Relaxed surfaces of Cr2Co4O9 (P321)

Miller indices refer to the conventional cell with roughly a = 4.8 Å, c = 13.2 Å. A slab's termination, or an adsorbate's site, needn't be the most stable one. Unless it was free, the lattice is the bulk crystal's, which may come from another functional.

A (0001) slab (8 Co, 4 Cr and 18 O atoms), relaxed in r2SCAN with the first 10 atoms held:
30
Lattice="4.8092 0 0 -2.4046 4.1649 0 0 0 27.0828" pbc="T T F"
Co 0 2.777 11.366
O 3.121 0.102 12.286
O 0.932 1.412 12.286
O 3.161 2.652 12.286
Cr 0 0 13.245
Cr 2.405 1.388 13.627
O 1.479 0 14.603
O -0.74 1.281 14.603
O 1.665 2.884 14.603
Cr 0 2.777 15.579
Co 2.405 1.388 7.543
O 0.702 1.331 7.995
O -1.603 2.891 7.995
O 0.901 4.107 7.995
Co 0 2.777 8.919
Co 0 0 9.137
O -0.733 1.49 10.129
O 1.48 2.785 10.129
O -0.748 4.054 10.129
Co 2.405 1.388 11.026
Cr 0 0 15.968
O 0.783 1.5 16.921
O -1.497 2.737 16.921
O 0.714 4.093 16.921
Co 2.405 1.388 17.96
Co 0 2.777 18.117
O 1.702 0.042 19.069
O 3.922 1.453 19.069
O 1.59 2.67 19.069
Co 0 0 19.528

A (01-12) slab (24 Co, 12 Cr and 54 O atoms), relaxed in r2SCAN:
90
Lattice="4.8092 0 0 0 15.6024 0 0 0 23.6261" pbc="T T F"
O 3.147 2.086 7.141
O 4.068 14.942 7.127
O 4.073 4.641 7.268
O 3.126 7.157 7.323
O 4.084 9.664 7.316
O 3.161 12.225 7.264
Cr 4.712 1.134 7.575
Co 2.474 3.79 7.636
Cr 2.518 13.997 7.601
Co 4.721 6.336 7.704
Co 2.485 8.857 7.722
Co 4.725 11.37 7.679
O 1.494 15.598 8.141
O 0.924 2.722 8.183
O 0.929 12.89 8.204
O 1.466 5.27 8.262
O 0.943 7.81 8.299
O 1.461 10.348 8.285
Cr 2.389 1.561 8.87
Co 0.005 4.22 8.942
Cr 0.02 14.46 8.888
Co 2.394 6.744 9.013
Co 0.002 9.284 9.017
Co 2.391 11.845 8.963
O 4.074 0.681 9.319
O 3.178 3.358 9.352
O 4.062 5.915 9.429
O 3.148 8.458 9.438
O 4.054 11.009 9.409
O 3.121 13.599 9.372
O 1.674 1.551 10.699
O 0.729 4.235 10.717
O 1.663 11.899 10.733
O 0.756 14.464 10.725
O 1.655 6.801 10.775
O 0.737 9.351 10.769
Cr 0.017 0.668 11.113
Cr 2.413 3.375 11.121
Co 0.003 11.089 11.131
Co 2.389 13.619 11.129
Co 4.807 5.976 11.156
Co 2.397 8.541 11.152
O 3.902 2.224 11.813
O 3.336 4.926 11.839
O 3.855 7.47 11.831
O 3.359 10.025 11.813
O 3.855 12.579 11.796
O 3.336 15.124 11.788
Cr 2.413 1.072 12.506
Cr 0.017 3.779 12.514
Co 2.389 6.431 12.498
Co 0.003 8.96 12.496
Co 2.397 11.509 12.475
Co 4.807 14.073 12.471
O 0.729 0.212 12.91
O 1.674 2.896 12.928
O 0.756 5.585 12.902
O 1.663 8.151 12.894
O 0.737 10.699 12.858
O 1.655 13.249 12.852
O 4.054 9.04 14.218
O 3.148 11.591 14.189
O 4.062 14.135 14.198
O 3.178 1.089 14.275
O 4.074 3.767 14.308
O 3.121 6.45 14.255
Co 0.002 10.766 14.61
Co 2.394 13.306 14.614
Co 0.005 0.228 14.685
Cr 0.02 5.59 14.739
Co 2.391 8.204 14.664
Cr 2.389 2.886 14.757
O 1.461 9.701 15.342
O 0.943 12.239 15.327
O 0.924 1.726 15.444
O 0.929 7.16 15.423
O 1.466 14.779 15.365
O 1.493 4.451 15.486
Co 4.725 8.68 15.947
Co 2.485 11.192 15.905
Co 4.72 13.714 15.923
Co 2.474 0.657 15.991
Cr 2.518 6.053 16.026
Cr 4.712 3.313 16.052
O 4.084 10.385 16.311
O 3.126 12.892 16.304
O 3.161 7.825 16.363
O 4.073 15.408 16.359
O 3.147 2.361 16.486
O 4.068 5.107 16.5

A (10-14) slab (32 Co, 16 Cr and 72 O atoms, net moment 1.9 μB), relaxed in r2SCAN with the first 54 atoms held:
120
Lattice="4.8092 0 0 0 21.2506 0 0 0 24.8378" pbc="T T F"
O 3.121 0.301 10.539
O 1.665 3.921 10.629
O 3.129 14.566 10.613
O 1.671 18.061 10.561
O 3.161 7.55 10.711
O 1.68 11.06 10.674
Co 2.405 19.812 10.743
Cr 2.405 2.142 10.792
Co 2.405 16.331 10.819
Cr 2.405 5.769 10.898
Co 2.405 9.319 10.91
Co 2.405 12.836 10.877
Co 0 18.516 11.342
Cr 0 0.817 11.354
Co 0 11.505 11.434
Co 0 15 11.375
Cr 0 4.443 11.46
Co 0 8.024 11.51
O 0.756 20.286 11.541
O 4.069 2.664 11.623
O 0.725 13.27 11.64
O 4.085 16.776 11.579
O 0.716 6.284 11.713
O 4.076 9.775 11.691
O 3.337 19.313 12.311
O 1.479 1.66 12.419
O 3.36 12.285 12.419
O 1.458 15.78 12.367
O 3.337 5.257 12.527
O 1.458 8.791 12.47
O 4.076 14.796 13.146
O 0.716 18.286 13.124
O 4.069 0.656 13.214
O 0.725 11.301 13.198
O 0.756 4.285 13.296
O 4.085 7.795 13.259
Co 0 16.547 13.328
Co 0 13.066 13.404
Cr 0 20.128 13.377
Cr 0 2.504 13.484
Co 0 6.054 13.495
Co 0 9.57 13.463
Co 2.405 15.251 13.928
Cr 2.405 18.802 13.939
Cr 2.405 1.178 14.046
Co 2.405 8.24 14.019
Co 2.405 11.735 13.96
Co 2.405 4.758 14.095
O 3.161 17.02 14.127
O 3.129 10.004 14.225
O 1.68 13.511 14.164
O 1.665 20.65 14.209
O 3.121 3.019 14.299
O 1.671 6.51 14.277
O 1.457 1.059 7.309
O 3.223 4.69 7.345
O 3.385 18.802 7.347
O 0.831 10.791 7.925
O 4.049 14.428 7.889
O 3.997 0.109 7.965
Co 0.034 1.732 8.048
O 0.715 3.588 8.047
O 4.153 7.333 7.991
O 0.851 17.855 7.954
Co 4.728 19.559 8.107
Cr 4.705 5.432 8.216
Co 0.034 16.203 8.345
Cr 0.044 9.231 8.427
Co 0.02 12.74 8.399
Co 2.389 0.554 8.736
Cr 2.306 4.06 8.66
Co 2.424 11.283 8.829
Co 2.386 18.31 8.758
O 3.148 2.333 8.901
Cr 2.558 7.635 8.912
Co 2.529 14.769 8.855
O 1.63 5.957 9.009
O 1.806 13.057 9.013
O 3.087 16.577 9.023
O 1.643 20.071 8.955
O 3.122 9.512 9.06
O 0.957 1.32 9.777
O 3.861 4.929 9.829
O 0.996 15.498 9.831
O 3.841 19.036 9.822
O 0.959 8.519 9.916
O 3.848 12.03 9.886
O 3.823 12.546 14.935
O 0.961 16.056 14.897
O 0.985 9.066 15.003
O 3.861 19.666 15.011
O 0.952 2.003 15.066
O 3.824 5.573 15.06
O 3.14 15.018 15.736
O 3.04 8.021 15.843
O 1.756 11.529 15.797
O 1.634 18.616 15.818
O 3.157 0.982 15.935
O 1.73 4.496 15.874
Co 2.339 13.323 15.904
Co 2.286 6.316 16.037
Co 2.506 9.833 15.979
Co 2.41 2.735 16.102
Cr 2.452 16.86 16.087
Cr 2.322 20.494 16.176
Co 0.007 8.375 16.523
Co 4.786 11.883 16.459
Cr 0.108 15.497 16.501
Co 4.783 4.871 16.555
Cr 4.726 19.17 16.606
O 4.05 17.323 16.678
Co 0.055 1.568 16.803
O 0.757 13.704 16.806
O 0.735 20.991 16.794
O 3.986 3.194 16.928
O 0.772 6.666 17.003
O 4.015 10.193 16.955
O 1.516 16.325 17.421
O 1.462 2.274 17.54
O 3.248 19.91 17.496

A (10-14) slab (32 Co, 16 Cr and 72 O atoms, net moment 0.6 μB), relaxed in r2SCAN with the first 54 atoms held:
120
Lattice="4.8092 0 0 0 21.2506 0 0 0 24.8378" pbc="T T F"
O 3.121 0.301 10.539
O 1.665 3.921 10.629
O 3.129 14.566 10.613
O 1.671 18.061 10.561
O 3.161 7.55 10.711
O 1.68 11.06 10.674
Co 2.405 19.812 10.743
Cr 2.405 2.142 10.792
Co 2.405 16.331 10.819
Cr 2.405 5.769 10.898
Co 2.405 9.319 10.91
Co 2.405 12.836 10.877
Co 0 18.516 11.342
Cr 0 0.817 11.354
Co 0 11.505 11.434
Co 0 15 11.375
Cr 0 4.443 11.46
Co 0 8.024 11.51
O 0.756 20.286 11.541
O 4.069 2.664 11.623
O 0.725 13.27 11.64
O 4.085 16.776 11.579
O 0.716 6.284 11.713
O 4.076 9.775 11.691
O 3.337 19.313 12.311
O 1.479 1.66 12.419
O 3.36 12.285 12.419
O 1.458 15.78 12.367
O 3.337 5.257 12.527
O 1.458 8.791 12.47
O 4.076 14.796 13.146
O 0.716 18.286 13.124
O 4.069 0.656 13.214
O 0.725 11.301 13.198
O 0.756 4.285 13.296
O 4.085 7.795 13.259
Co 0 16.547 13.328
Co 0 13.066 13.404
Cr 0 20.128 13.377
Cr 0 2.504 13.484
Co 0 6.054 13.495
Co 0 9.57 13.463
Co 2.405 15.251 13.928
Cr 2.405 18.802 13.939
Cr 2.405 1.178 14.046
Co 2.405 8.24 14.019
Co 2.405 11.735 13.96
Co 2.405 4.758 14.095
O 3.161 17.02 14.127
O 3.129 10.004 14.225
O 1.68 13.511 14.164
O 1.665 20.65 14.209
O 3.121 3.019 14.299
O 1.671 6.51 14.277
O 1.453 1.046 7.304
O 3.231 4.695 7.346
O 3.34 18.793 7.346
O 0.826 10.801 7.931
O 4.032 14.404 7.884
O 0.805 17.918 7.929
O 4.003 0.055 7.963
Co 0.045 1.717 8.045
O 0.726 3.594 8.046
O 4.158 7.34 7.992
Co 4.738 19.573 8.108
Cr 4.714 5.424 8.217
Co 0.012 16.238 8.325
Cr 0.043 9.226 8.43
Co 0.001 12.741 8.392
Co 2.394 0.544 8.732
Cr 2.316 4.053 8.658
Co 2.407 18.332 8.749
Co 2.417 11.288 8.829
O 3.153 2.326 8.897
Cr 2.563 7.631 8.912
Co 2.518 14.767 8.858
O 1.636 5.96 9.012
O 1.79 13.056 9.02
O 3.072 16.579 9.025
O 1.657 20.073 8.963
O 3.121 9.516 9.057
O 0.959 1.32 9.783
O 3.866 4.932 9.832
O 0.99 15.507 9.827
O 3.845 19.046 9.821
O 0.959 8.52 9.916
O 3.846 12.029 9.887
O 3.823 12.546 14.935
O 0.962 16.056 14.899
O 0.985 9.066 15.004
O 3.862 19.666 15.013
O 0.952 2.002 15.065
O 3.824 5.574 15.061
O 3.141 15.018 15.739
O 3.041 8.022 15.843
O 1.756 11.529 15.797
O 1.636 18.613 15.821
O 3.154 0.98 15.938
O 1.728 4.497 15.874
Co 2.339 13.323 15.903
Co 2.286 6.315 16.036
Co 2.506 9.833 15.978
Co 2.409 2.737 16.102
Cr 2.451 16.86 16.087
Cr 2.326 20.496 16.178
Co 0.008 8.371 16.523
Co 4.786 11.881 16.457
Cr 0.105 15.494 16.499
Co 4.78 4.87 16.556
Cr 4.73 19.169 16.604
O 4.048 17.322 16.679
Co 0.052 1.57 16.807
O 0.754 13.705 16.803
O 0.739 20.987 16.794
O 3.979 3.201 16.928
O 0.772 6.667 17.004
O 4.016 10.193 16.954
O 1.517 16.325 17.42
O 1.454 2.275 17.541
O 3.249 19.912 17.496

A (01-13) slab (32 Co, 16 Cr and 72 O atoms, net moment 4 μB), relaxed in r2SCAN with the first 45 atoms held:
120
Lattice="4.8092 0 0 -2.4046 18.1705 0 0 0 26.2384" pbc="T T F"
Cr 2.405 1.877 11.098
O 1.665 3.745 11.094
O -0.734 10.014 11.217
O 1.458 15.885 11.224
Co 0 11.797 11.264
Co 2.405 17.486 11.612
O 0.716 1.111 11.684
O 3.121 7.481 11.668
Co 2.405 9.276 11.74
O 0.955 13.381 11.676
O 1.458 10.877 12.128
Co 0 14.965 12.088
O -0.734 16.748 12.135
O 4.069 4.847 12.258
Cr 0 6.714 12.254
Co 2.405 12.469 12.54
O 0.932 8.381 12.619
O -1.68 14.244 12.587
O 3.161 2.222 12.856
Cr 2.405 4.064 12.851
Co 0 9.988 12.977
O -0.724 11.751 13.051
O 1.479 5.728 13.188
O 1.68 17.875 13.325
Co 0 1.468 13.398
Cr 2.405 7.391 13.525
O 3.161 9.234 13.519
O 0.932 3.074 13.757
O 0.725 15.382 13.788
Co 0 17.158 13.836
Cr 0 4.741 14.122
O -0.74 6.609 14.118
O 1.458 0.579 14.248
O 1.671 12.878 14.241
Co 2.405 14.661 14.288
Co 2.405 2.18 14.636
O 3.121 3.975 14.708
O 0.716 10.344 14.692
O -1.45 16.245 14.7
Co 0 12.14 14.764
Co 2.405 17.829 15.112
O 4.076 1.441 15.159
O -0.947 13.741 15.152
O 1.665 7.711 15.282
Cr 2.405 9.578 15.278
O 1.411 0.232 7.057
O 2.587 2.969 7.202
O 1.643 12.246 7.302
Co 2.303 13.986 7.456
O -1.505 15.505 7.596
Cr 2.382 1.41 7.683
O 0.717 9.721 7.756
Co 0.073 11.469 7.846
O 3.954 0.749 8.142
O -0.914 13.061 8.123
Cr 2.466 17.112 8.088
O 1.649 7.216 8.211
Co 2.303 8.972 8.299
Co 0.009 14.692 8.515
O 3.336 10.544 8.602
O 0.794 16.406 8.638
O 0.723 4.661 8.661
Co 0.063 6.439 8.757
O -0.947 8.025 9.042
Co 2.403 12.134 9.043
O 1.617 1.913 9.248
Cr 2.335 3.846 9.155
O 1.625 13.909 9.156
O 3.319 5.496 9.502
Co -0.015 9.622 9.496
O 0.742 11.391 9.6
Cr -0.065 1.162 9.839
O -1.632 17.521 9.794
Co 2.399 7.126 9.927
O 3.857 2.843 10.106
O 1.651 8.886 10.066
O -0.722 15.025 10.304
Co 0.031 16.758 10.346
Cr -0.009 4.516 10.461
O 0.765 6.363 10.527
O 3.327 0.2 10.754
O 3.141 12.525 10.762
Co 2.41 14.307 10.818
Co 0.009 15.336 15.536
O 0.746 17.101 15.638
O -1.479 11.255 15.674
O 0.779 5.084 15.841
Cr 0.008 6.941 15.913
Co 2.376 12.876 16.003
O 1.653 14.606 16.02
O 1.654 2.548 16.317
O -0.914 8.636 16.265
Co 2.409 4.316 16.444
Cr 0.007 10.312 16.587
O 0.701 12.178 16.603
O 0.761 0.011 16.768
O 3.344 5.932 16.844
Co -0.004 1.789 16.9
Cr 2.382 7.566 17.205
O 1.679 9.564 17.191
O 3.875 3.413 17.333
O -0.572 15.673 17.268
Co 0.022 17.454 17.408
Co 0.079 5.01 17.612
O 0.753 6.775 17.701
Co 2.471 15.167 17.657
O 3.335 0.921 17.826
O 2.906 13.192 17.773
Co 2.32 2.492 18.086
O 1.668 4.244 18.162
Cr -0.268 12.68 18.18
O 1.527 16.629 18.395
O -0.531 10.856 18.452
Co 0.069 0.047 18.657
O 0.735 1.759 18.654
Cr 2.767 9.784 18.695
O 2.96 8.14 18.992
O -0.753 17.361 19.146
Co 0.018 15.636 19.255
O 0.309 13.76 19.361
